Relaxed structures from a DFT study of interstitial O near the interface of amorphous HfO2 on amorphous InGaZn4O7

They can include metastable forms and reference structures, such as a clean host or a free molecule. Learned potentials proposed many of the starting structures, and made any amorphous part.

A periodic cell (Ga11Hf40In11O158Zn44, charge -1, net moment 1 μB), relaxed in HSE06:
264
Lattice="11 0 0 0 11 0 0 0 26.5684" pbc="T T T"
O 4.378 8.612 0.115
O 2.939 6.466 0.64
O 10.944 7.1 0.55
In 1.459 2.503 0.831
O 6.765 8.952 0.899
O 9.703 9.479 0.896
Zn 0.141 10.779 1.049
Zn 7.341 7.088 1.105
O 6.167 5.533 1.312
Zn 5.913 1.772 1.389
O 1.277 4.462 1.44
Zn 2.852 8.357 1.428
O 1.853 9.956 1.46
O 5.159 10.963 1.505
In 7.972 10.49 1.57
O 10.863 1.565 2.027
Zn 4.419 6.019 1.953
Zn 3.311 0.058 2.134
Zn 10.166 7.896 2.182
O 7.82 1.4 2.32
O 2.627 1.863 2.446
Zn 5.522 9.132 2.486
O 5.418 3.203 2.565
O 8.905 4.09 2.687
Zn 6.926 4.353 2.688
Ga 9.304 2.33 2.802
O 8.436 7.198 2.783
O 4.22 7.791 2.857
Zn 1.482 5.148 3.187
O 3.463 5.396 3.587
O 7.047 9.916 3.561
Zn 0.993 1.837 3.713
In 3.753 3.192 3.709
O 0.117 6.463 3.671
O 10.269 9.137 3.915
O 3.978 10.556 3.98
In 9.061 5.65 4.139
Zn 5.772 0.218 4.354
O 1.744 3.515 4.413
Zn 8.213 8.612 4.384
O 9.982 1.863 4.529
O 7.096 4.867 4.602
Ga 3.618 7.018 4.591
O 2.188 8.326 4.563
Zn 10.17 10.92 4.71
Ga 0.408 7.917 4.773
O 5.021 2.065 5.017
O 1.294 0.29 5.07
Ga 2.741 10.005 5.152
Zn 6.385 3.346 5.476
O 8.304 7.159 5.663
O 5.062 7.371 5.669
Zn 1.066 4.65 5.898
O 10.061 4.909 5.886
Zn 6.54 6.128 6.075
O 8.956 10.422 6.121
Zn 9.592 3.001 6.227
O 2.413 6.059 6.239
O 6.002 10.82 6.324
Ga 1.249 1.314 6.643
O 0.103 7.898 6.575
O 7.737 2.372 6.687
Zn 5.359 8.965 6.731
Zn 4.721 1.319 6.777
Ga 7.676 0.466 6.899
O 0.526 2.955 6.94
O 5.417 4.506 6.881
O 3.273 9.473 6.867
In 9.486 6.538 7.324
O 2.915 1.129 7.375
Zn 10.218 9.549 7.352
Zn 3.757 5.276 7.472
Zn 2.032 7.617 7.54
O 0.349 0.142 7.744
O 7.679 5.489 7.992
O 6.355 8.272 8.311
In 6.621 3.636 8.43
O 5.265 2.026 8.527
Ga 2.622 10.424 8.461
O 7.604 0.117 8.677
Zn 0.729 3.931 8.703
O 9.418 8.375 8.732
O 2.705 4.164 8.837
O 10.692 5.556 8.755
O 3.543 6.868 8.828
O 9.548 2.069 8.93
O 1.571 8.943 8.921
Zn 3.273 2.314 9.206
Ga 0.195 1.019 9.418
Zn 4.643 8.353 9.416
O 4.247 10.241 9.542
Zn 5.801 0.483 9.558
In 6.734 6.445 9.571
O 2.084 0.679 9.79
In 7.717 9.311 9.783
O 5.343 4.931 10.02
O 0.459 2.692 10.131
Zn 8.298 1.459 10.345
In 10.955 8.925 10.25
In 3.314 5.495 10.427
O 10.269 10.847 10.449
O 7.29 3.185 10.466
Ga 10.261 5.902 10.48
O 6.105 8.013 10.817
O 8.412 6.138 10.868
O 7.018 0.051 11.086
O 3.986 2.162 11.069
O 0.489 7.122 11.103
Zn 5.522 3.377 11.355
In 3.379 0.035 11.469
O 8.925 8.873 11.474
Zn 8.372 4.303 11.67
O 10.363 4.591 11.787
Zn 10.812 2.679 11.932
O 3.74 6.946 12.035
O 1.701 9.845 11.974
O 2.278 4.67 12.097
Zn 2.092 7.981 12.077
Zn 9.348 10.667 12.175
O 9.113 1.688 12.274
Zn 2.699 2.717 12.463
Zn 8.27 7.399 12.521
Ga 5.188 8.017 12.489
O 4.76 9.799 12.505
Zn 6.382 10.851 12.911
Zn 0.539 5.585 13.059
O 1.012 1.849 13.241
O 5.138 4.081 13.151
O 6.49 7.098 13.442
O 3.773 0.994 13.465
O 8.162 4.171 13.611
Zn 3.502 5.209 13.578
Zn 1.038 10.861 13.561
O 1.384 7.294 13.732
O 6.548 1.673 13.762
Ga 8.268 2.331 13.828
O 10.188 10.07 13.837
O 9.538 6.733 13.868
Zn 6.45 5.122 14.068
Zn 10.705 8.217 14.307
O 7.165 9.668 14.297
O 2.988 3.278 14.442
Hf 4.836 2.32 14.67
O 10.978 4.41 14.69
Zn 4.053 10.402 14.65
O 4.468 8.428 14.76
O 2.072 10.051 15.044
Hf 1.162 2.871 15.125
O 9.258 1.566 15.161
Hf 9.275 5.359 15.361
O 3.132 5.96 15.357
Hf 2.532 7.894 15.377
Hf 8.756 10.408 15.373
Hf 6.51 7.956 15.502
O 7.278 6.003 15.649
O 5.221 3.917 15.956
O 4.806 0.818 16.056
O 0.613 7.936 16.114
O 8.476 8.423 16.106
O 0.763 1.364 16.294
O 8.247 3.846 16.264
O 7.589 0.486 16.625
O 10.292 10.062 16.583
O 1.984 3.59 16.874
Hf 3.533 4.883 17.048
O 5.297 6.571 17.002
O 5.886 9.139 17.028
Hf 1.306 10.438 17.015
Hf 8.812 2.126 17.214
O 9.8 6.093 17.161
O 2.866 8.831 17.2
Hf 6.644 4.73 17.392
Hf 10.104 8.104 17.442
Hf 5.867 0.127 17.7
O 10.285 3.55 18.06
Hf 4.461 7.987 18.176
O 2.112 0.703 18.299
O 7.274 2.849 18.307
O 10.117 1.041 18.375
Hf 0.984 2.329 18.405
O 3.003 6.292 18.388
O 4.904 4.263 18.467
O 0.354 9.411 18.634
O 7.675 5.847 18.767
O 8.767 8.678 18.933
O 4.713 9.922 18.958
O 7.433 0.256 19.092
O 5.102 1.517 19.232
Hf 9.566 5.132 19.194
O 2.271 3.782 19.349
O 0.307 6.87 19.36
Hf 9.315 10.632 19.609
O 5.61 7.456 19.825
Hf 4.161 3.237 20.063
Hf 1.831 5.665 20.124
Hf 7.18 1.996 20.338
Hf 7.649 7.69 20.286
O 8.647 3.636 20.364
Hf 1.039 8.754 20.391
O 0.607 1.985 20.472
O 2.386 10.281 20.636
Hf 4.333 10.977 20.568
O 10.921 4.692 20.74
O 2.701 7.57 20.721
O 8.945 1.13 20.892
O 8.967 6.406 20.937
O 5.873 3.435 21.102
O 10.846 10.323 21.057
O 3.327 1.671 21.185
O 3.585 5.026 21.214
O 8.325 9.511 21.31
O 6.123 0.527 21.46
Hf 10.032 2.737 21.525
Hf 4.676 7.36 21.671
Hf 1.557 0.74 21.81
O 4.714 9.429 21.879
O 10.938 7.957 22.069
O 6.701 7.962 22.154
O 1.385 5.9 22.332
Hf 10.194 5.886 22.473
O 7.789 2.519 22.676
O 5.733 5.884 22.668
Hf 6.591 10.021 22.7
O 10.826 1.156 22.93
O 1.713 3.22 22.933
Hf 9.89 9.85 22.87
Hf 6.509 4.058 22.975
O 1.535 9.71 23.033
Hf 2.931 4.646 23.138
O 10.282 3.923 23.179
O 8.265 5.477 23.44
O 3.572 7.296 23.376
Hf 1.543 7.69 23.443
O 4.6 3.465 23.628
O 8.273 10.865 23.571
O 2.344 0.966 23.775
O 8.84 8.245 23.786
Hf 7.098 7.069 24.095
O 5.712 0.583 24.248
Hf 0.512 2.459 24.473
O 10.964 6.719 24.48
O 6.065 8.888 24.495
Hf 7.734 1.497 24.634
Hf 4.036 1.86 24.844
O 2.457 5.665 24.846
O 10.733 9.695 24.788
Zn 9.116 4.125 24.879
O 7.159 3.568 24.971
Hf 1.808 10.419 25.002
O 9.52 2.093 25.094
O 5.588 6.118 25.264
O 2.123 8.398 25.27
Hf 3.896 7.153 25.466
O 2.371 2.902 25.566
Hf 9.844 8.084 25.647
O 10.967 4.107 25.712
O 3.644 0.011 25.753
O 8.185 6.988 25.909
O 0.799 0.886 26.049
Hf 5.549 10.177 26.052
O 7.262 0.398 26.325
Zn 5.886 4.389 26.261
O 5.074 2.596 26.365
Hf 1.078 5.633 26.377

A periodic cell (Ga11Hf40In11O158Zn44, charge -2), relaxed in HSE06:
264
Lattice="11 0 0 0 11 0 0 0 26.5684" pbc="T T T"
O 4.375 8.591 0.113
O 2.941 6.445 0.647
O 10.94 7.071 0.555
In 1.465 2.472 0.84
O 6.764 8.917 0.909
O 9.707 9.446 0.885
Zn 0.15 10.753 1.029
Zn 7.357 7.054 1.12
O 6.175 5.504 1.308
Zn 5.909 1.755 1.405
O 1.288 4.438 1.455
Zn 2.865 8.335 1.452
O 1.861 9.933 1.466
O 5.161 10.941 1.499
In 7.976 10.46 1.562
O 10.86 1.55 1.926
Zn 4.427 5.979 1.966
Zn 3.316 0.033 2.158
Zn 10.153 7.846 2.191
O 7.805 1.374 2.293
O 2.619 1.83 2.471
Zn 5.525 9.104 2.503
O 5.399 3.202 2.55
O 8.91 4.035 2.72
Zn 6.936 4.327 2.696
Ga 9.315 2.267 2.802
O 8.451 7.109 2.801
O 4.228 7.753 2.86
Zn 1.494 5.08 3.226
O 3.474 5.356 3.594
O 7.073 9.871 3.56
Zn 0.961 1.8 3.72
In 3.765 3.15 3.741
O 0.119 6.362 3.758
O 10.278 9.054 3.91
O 4.017 10.512 3.987
In 9.094 5.536 4.226
Zn 5.811 0.187 4.365
O 10.053 1.725 4.428
O 1.76 3.467 4.45
Zn 8.217 8.523 4.354
O 2.196 8.301 4.546
O 7.089 4.85 4.603
Ga 3.612 6.973 4.615
Zn 10.169 10.844 4.691
Ga 0.425 7.864 4.793
O 5.081 2.042 5.018
O 1.331 0.246 5.093
Ga 2.76 9.977 5.156
Zn 6.454 3.318 5.508
O 5.086 7.354 5.649
O 8.341 7.112 5.673
Zn 1.065 4.599 5.952
O 10.053 4.841 6.053
Zn 6.558 6.113 6.077
O 2.428 6.055 6.208
O 8.995 10.405 6.157
O 6.053 10.803 6.328
Ga 1.278 1.31 6.641
O 0.141 7.906 6.598
Zn 5.379 8.947 6.716
Zn 4.771 1.288 6.781
O 7.715 2.385 6.786
Ga 7.726 0.474 6.907
O 5.42 4.504 6.882
O 3.293 9.426 6.867
O 0.707 2.982 7.076
Zn 9.616 3.121 7.079
O 2.963 1.083 7.343
In 9.531 6.559 7.358
Zn 10.291 9.587 7.393
Zn 3.757 5.279 7.452
Zn 2.068 7.639 7.537
O 0.384 0.188 7.79
O 7.712 5.47 7.995
O 6.387 8.275 8.287
O 5.258 2.006 8.549
In 6.566 3.65 8.459
Ga 2.64 10.425 8.452
O 7.635 0.143 8.689
O 10.727 5.539 8.802
O 3.593 6.894 8.767
O 9.461 8.396 8.753
O 9.765 2.322 8.903
Zn 0.779 3.915 8.925
O 2.772 4.193 8.875
O 1.582 8.955 8.936
Zn 3.312 2.307 9.175
Zn 4.667 8.379 9.412
Ga 0.251 1.203 9.453
In 6.759 6.472 9.533
O 4.273 10.254 9.547
Zn 5.832 0.488 9.607
O 2.123 0.676 9.763
In 7.755 9.327 9.771
O 5.388 4.958 10.046
Zn 8.412 1.502 10.12
In 10.994 9.065 10.3
O 10.25 0.004 10.429
O 7.287 3.158 10.448
In 3.369 5.567 10.408
O 0.899 2.719 10.472
Ga 10.252 5.987 10.489
O 6.187 8.056 10.787
O 8.402 6.176 10.866
O 7.087 0.065 11.094
O 3.969 2.188 11.091
O 0.451 7.209 11.128
Zn 5.52 3.365 11.377
In 3.366 0.073 11.489
O 8.978 8.924 11.466
Zn 8.355 4.316 11.623
O 10.344 4.638 11.771
O 3.751 7.113 11.838
O 1.644 9.89 11.948
Zn 10.68 2.706 11.962
Zn 2.344 2.836 12.016
O 2.284 4.818 12.098
Zn 2.084 8.024 12.053
Zn 9.259 10.755 12.138
O 9.04 1.752 12.264
Ga 5.216 8.062 12.413
Zn 8.276 7.448 12.497
O 4.772 9.824 12.467
Zn 6.364 10.889 12.89
Zn 0.514 5.65 13.042
O 0.965 1.872 13.243
O 5.131 4.101 13.161
O 6.476 7.138 13.413
O 3.747 0.937 13.497
O 8.146 4.215 13.585
Zn 1.01 10.901 13.554
O 6.503 1.703 13.742
Zn 3.448 5.08 13.657
O 1.383 7.346 13.719
Ga 8.21 2.375 13.823
O 10.145 10.119 13.807
O 9.532 6.773 13.859
Zn 6.436 5.168 14.028
Zn 10.697 8.273 14.274
O 7.129 9.694 14.29
O 2.939 3.27 14.415
Hf 4.755 2.316 14.622
O 10.96 4.441 14.671
Zn 4.035 10.402 14.682
O 4.435 8.446 14.77
O 2.027 10.057 15.044
O 9.216 1.595 15.142
Hf 1.13 2.877 15.088
Hf 9.254 5.381 15.337
Hf 8.726 10.435 15.344
O 3.094 5.964 15.372
Hf 2.506 7.901 15.376
Hf 6.477 7.978 15.481
O 7.25 6.024 15.623
O 5.165 3.922 15.964
O 4.779 0.845 16.068
O 0.58 7.952 16.101
O 8.443 8.444 16.084
O 8.224 3.867 16.246
O 0.73 1.377 16.284
O 7.567 0.503 16.615
O 10.256 10.081 16.562
O 1.952 3.593 16.865
O 5.283 6.584 16.995
O 5.861 9.155 17.013
Hf 1.27 10.448 17.001
Hf 3.503 4.87 17.055
O 9.772 6.109 17.147
Hf 8.791 2.141 17.197
O 2.835 8.839 17.207
Hf 6.611 4.739 17.365
Hf 10.057 8.124 17.409
Hf 5.846 0.142 17.684
O 10.261 3.561 18.047
Hf 4.441 7.994 18.166
O 2.085 0.708 18.284
O 7.255 2.856 18.292
O 10.094 1.053 18.365
Hf 0.965 2.336 18.381
O 2.992 6.298 18.395
O 4.89 4.275 18.475
O 0.303 9.421 18.625
O 7.651 5.846 18.758
O 8.734 8.677 18.918
O 4.703 9.926 18.951
O 7.421 0.259 19.081
O 5.092 1.52 19.231
Hf 9.539 5.131 19.185
O 2.264 3.785 19.334
O 0.307 6.877 19.371
Hf 9.303 10.63 19.593
O 5.589 7.458 19.819
Hf 4.152 3.239 20.059
Hf 1.822 5.664 20.122
Hf 7.168 1.991 20.325
Hf 7.629 7.685 20.276
O 8.632 3.63 20.355
Hf 1.018 8.745 20.373
O 0.596 1.987 20.464
O 2.373 10.275 20.607
Hf 4.322 10.972 20.563
O 10.903 4.689 20.729
O 2.682 7.569 20.734
O 8.934 1.123 20.883
O 8.952 6.403 20.928
O 10.833 10.316 21.049
O 5.864 3.425 21.102
O 3.313 1.667 21.173
O 3.58 5.027 21.207
O 8.314 9.501 21.299
O 6.115 0.517 21.451
Hf 10.02 2.728 21.518
Hf 4.663 7.352 21.666
Hf 1.547 0.728 21.79
O 4.694 9.423 21.881
O 6.686 7.957 22.149
O 10.923 7.951 22.06
O 1.373 5.888 22.328
Hf 10.185 5.875 22.464
O 7.786 2.51 22.669
O 5.731 5.873 22.655
Hf 6.576 10.016 22.698
O 10.827 1.151 22.92
Hf 9.875 9.832 22.858
O 1.723 3.227 22.955
Hf 6.509 4.048 22.973
O 1.549 9.694 23.007
Hf 2.939 4.655 23.14
O 10.276 3.915 23.169
O 8.258 5.467 23.431
O 3.557 7.244 23.371
Hf 1.531 7.681 23.43
O 4.601 3.459 23.63
O 8.267 10.856 23.557
O 2.356 0.954 23.749
O 8.825 8.234 23.784
Hf 7.088 7.057 24.092
O 5.713 0.566 24.232
Hf 0.52 2.438 24.473
O 10.957 6.706 24.47
O 6.053 8.871 24.49
Hf 7.731 1.481 24.634
Hf 4.039 1.845 24.837
O 10.741 9.657 24.76
Zn 9.123 4.107 24.871
O 2.454 5.631 24.864
O 7.167 3.557 24.967
Hf 1.82 10.403 24.973
O 9.521 2.075 25.08
O 5.581 6.097 25.256
O 2.129 8.38 25.252
Hf 3.885 7.129 25.472
O 2.379 2.865 25.584
Hf 9.843 8.062 25.643
O 10.973 4.086 25.708
O 3.649 10.99 25.735
O 8.182 6.968 25.904
O 0.804 0.848 26.005
Hf 5.546 10.153 26.056
O 7.276 0.348 26.301
Zn 5.894 4.367 26.263
O 5.098 2.561 26.352
Hf 1.082 5.603 26.4

A periodic cell (Ga11Hf40In11O158Zn44, charge +2), relaxed in HSE06:
264
Lattice="11 0 0 0 11 0 0 0 26.5684" pbc="T T T"
Zn 5.591 4.571 0.105
O 4.392 8.628 0.171
O 10.961 7.097 0.557
O 2.979 6.529 0.678
In 1.426 2.569 0.815
O 6.76 9.01 0.93
O 9.732 9.491 0.872
Zn 0.103 10.845 1.043
Zn 7.411 7.192 1.168
O 1.886 10.049 1.158
Zn 6.134 1.71 1.335
O 5.132 0.046 1.425
Zn 2.834 8.428 1.437
O 1.36 4.517 1.477
O 6.184 5.741 1.498
In 8.033 10.466 1.627
O 10.876 1.608 2
Zn 3.304 0.126 2.062
O 5.359 3.31 2.112
Zn 4.423 6.216 2.051
Zn 10.223 7.94 2.196
O 7.865 1.403 2.35
O 2.626 1.905 2.413
Zn 5.497 9.21 2.51
O 8.893 4.134 2.636
Zn 6.91 4.361 2.698
Ga 9.335 2.388 2.778
O 8.487 7.298 2.804
O 4.14 7.937 2.912
Zn 1.525 5.217 3.222
In 3.814 3.254 3.556
O 3.529 5.439 3.603
O 0.152 6.549 3.636
O 7.043 9.956 3.558
Zn 1.033 1.899 3.71
O 10.287 9.224 3.905
O 3.976 10.663 3.931
In 9.07 5.72 4.096
Zn 5.796 0.262 4.35
O 1.81 3.562 4.388
O 10.012 1.924 4.491
Zn 8.247 8.722 4.468
O 7.111 4.889 4.562
O 2.176 8.421 4.565
Ga 3.578 7.071 4.657
Zn 10.182 10.988 4.742
Ga 0.407 7.991 4.769
O 5.099 2.168 4.87
O 1.3 0.351 5.062
Ga 2.763 10.086 5.125
Zn 6.453 3.394 5.519
O 5.082 7.433 5.648
O 8.315 7.196 5.653
O 10.093 4.984 5.813
Zn 1.092 4.69 5.859
Zn 6.555 6.193 6.023
Zn 9.617 3.092 6.104
O 2.419 6.143 6.13
O 8.903 10.428 6.086
O 6.019 10.918 6.322
Ga 1.233 1.381 6.627
O 0.111 7.959 6.571
Zn 4.707 1.408 6.664
O 7.823 2.445 6.71
Zn 5.375 9.021 6.732
O 5.451 4.561 6.842
O 3.322 9.537 6.83
Ga 7.696 0.537 6.926
O 0.515 3.027 6.889
O 2.911 1.154 7.342
Zn 3.766 5.331 7.317
In 9.524 6.577 7.3
Zn 10.202 9.602 7.356
Zn 2.029 7.727 7.501
O 0.145 0.333 7.679
O 7.732 5.516 7.957
O 6.378 8.37 8.299
O 5.295 2.073 8.411
In 6.632 3.702 8.42
Ga 2.717 10.486 8.429
O 3.569 6.932 8.623
O 7.722 0.307 8.731
Zn 0.742 3.92 8.689
O 2.719 4.164 8.724
O 10.758 5.596 8.71
O 9.406 8.422 8.726
O 1.501 9.13 8.825
Zn 3.384 2.377 9.166
Ga 0.303 0.955 9.418
Zn 4.663 8.349 9.445
In 6.856 6.524 9.52
O 4.239 10.251 9.56
Zn 5.721 0.647 9.656
O 2.109 0.801 9.786
O 10.804 2.639 9.802
In 7.727 9.411 9.771
O 5.47 4.956 9.991
In 3.444 5.574 10.218
In 10.942 8.973 10.253
Zn 8.289 1.383 10.411
O 7.391 3.142 10.396
Ga 10.329 5.917 10.441
O 10.156 10.922 10.354
O 8.48 6.14 10.85
O 6.225 8.054 10.786
O 4.221 1.998 10.963
O 6.926 0.031 11.08
O 0.485 7.178 11.063
Zn 5.582 3.388 11.35
O 3.736 7.215 11.532
O 8.962 8.925 11.477
In 3.359 10.908 11.474
O 2.443 4.276 11.564
Zn 8.456 4.284 11.603
O 10.435 4.58 11.725
Zn 10.855 2.674 11.756
O 1.606 9.845 11.954
Zn 2.035 7.921 12.111
Zn 9.459 10.675 12.208
O 9.128 1.657 12.264
Zn 2.876 2.507 12.438
Ga 5.209 7.963 12.379
Zn 8.312 7.412 12.478
O 4.732 9.719 12.587
O 2.168 5.175 12.656
Zn 6.365 10.815 12.911
O 1.052 1.855 13.014
O 5.124 4.024 13.18
Zn 0.294 5.61 13.213
O 3.802 0.931 13.419
O 6.503 7.057 13.351
O 8.176 4.14 13.544
Zn 1.059 10.88 13.676
O 6.563 1.629 13.798
Ga 8.281 2.31 13.808
O 1.359 7.31 13.804
Zn 6.5 5.122 13.906
O 9.564 6.684 13.872
O 10.172 10.061 13.893
Zn 3.563 4.962 13.991
Zn 10.695 8.228 14.33
O 7.09 9.614 14.304
O 2.969 3.113 14.441
Zn 4.069 10.236 14.584
Hf 4.842 2.195 14.73
O 10.845 4.27 14.738
O 4.445 8.178 14.763
Hf 1.1 2.717 15.007
O 2.171 9.833 14.979
O 9.24 1.56 15.178
Hf 9.217 5.298 15.394
Hf 2.515 7.761 15.435
Hf 8.68 10.379 15.354
Hf 6.445 7.874 15.472
O 2.989 5.792 15.623
O 7.204 5.925 15.581
O 0.866 0.931 15.691
O 4.757 0.662 16.034
O 5.056 3.776 16.072
O 8.429 8.358 16.064
O 0.571 8.045 16.176
O 8.149 3.813 16.28
O 7.504 0.48 16.581
O 10.133 10.063 16.658
O 1.809 3.312 16.852
Hf 1.22 10.293 16.876
O 5.836 9.074 17.002
O 5.356 6.511 17.066
Hf 8.727 2.086 17.196
Hf 3.351 4.609 17.24
O 9.766 6.054 17.174
O 2.83 8.727 17.255
Hf 6.545 4.722 17.386
Hf 9.982 8.075 17.424
Hf 5.823 0.023 17.677
O 1.895 0.665 18.132
O 10.225 3.517 18.073
Hf 4.439 7.898 18.186
O 7.214 2.788 18.321
O 10.087 1.049 18.358
O 2.982 6.194 18.446
Hf 0.879 2.278 18.523
O 4.883 4.196 18.565
O 0.213 9.389 18.657
O 7.658 5.784 18.817
O 7.444 0.171 19.041
O 8.701 8.592 18.959
O 4.71 9.829 18.981
Hf 9.535 5.05 19.228
O 5.061 1.433 19.253
O 2.321 3.741 19.265
O 0.318 6.822 19.429
Hf 9.326 10.557 19.575
O 5.603 7.37 19.847
Hf 4.17 3.16 20.143
Hf 1.85 5.629 20.139
Hf 7.174 1.897 20.249
Hf 7.629 7.559 20.301
Hf 1.032 8.684 20.325
O 8.611 3.551 20.394
O 0.599 1.946 20.546
O 2.357 10.231 20.57
Hf 4.319 10.89 20.575
O 2.712 7.526 20.725
O 10.931 4.619 20.752
O 8.923 1.052 20.89
O 5.917 3.31 21.133
O 8.935 6.288 21.057
O 10.843 10.253 21.093
O 3.295 1.574 21.245
O 3.617 4.995 21.21
O 8.308 9.409 21.32
O 6.133 0.432 21.453
Hf 9.977 2.679 21.586
Hf 4.677 7.256 21.66
Hf 1.511 0.609 21.823
O 4.68 9.34 21.894
O 0 7.916 22.059
O 6.676 7.855 22.191
O 1.415 5.874 22.348
Hf 10.307 5.852 22.488
O 5.726 5.756 22.717
Hf 6.519 9.925 22.708
Hf 9.825 9.612 22.804
O 7.896 2.462 22.851
O 10.804 1.184 22.96
Hf 6.473 3.906 23.005
O 1.817 3.28 23.115
O 1.66 9.69 23.08
O 10.327 3.931 23.196
Hf 3.039 4.712 23.19
O 3.577 7.184 23.381
Hf 1.591 7.698 23.443
O 4.57 3.348 23.517
O 8.925 7.905 23.679
O 8.264 10.588 23.673
O 2.26 0.941 23.796
O 8.077 5.143 23.827
Hf 7.081 6.93 24.122
O 5.767 0.446 24.222
Hf 0.584 2.398 24.469
O 0.05 6.622 24.51
O 5.984 8.722 24.54
Hf 7.864 1.299 24.609
Hf 3.965 1.72 24.618
O 10.729 9.566 24.716
Zn 9.305 4.116 24.941
O 2.606 5.585 24.958
O 6.666 3.04 25.093
Hf 1.802 10.35 25.112
O 9.493 2.199 25.191
O 5.568 5.994 25.346
O 2.133 8.321 25.297
Hf 3.962 7.185 25.482
Hf 9.876 7.989 25.639
O 3.688 10.944 25.643
O 2.682 2.721 25.732
O 0.201 4.01 25.771
O 8.155 7.044 25.944
O 0.762 0.897 25.997
O 5.533 2.762 25.952
Hf 5.583 10.135 26.06
O 7.263 0.437 26.391
Hf 1.185 5.676 26.421
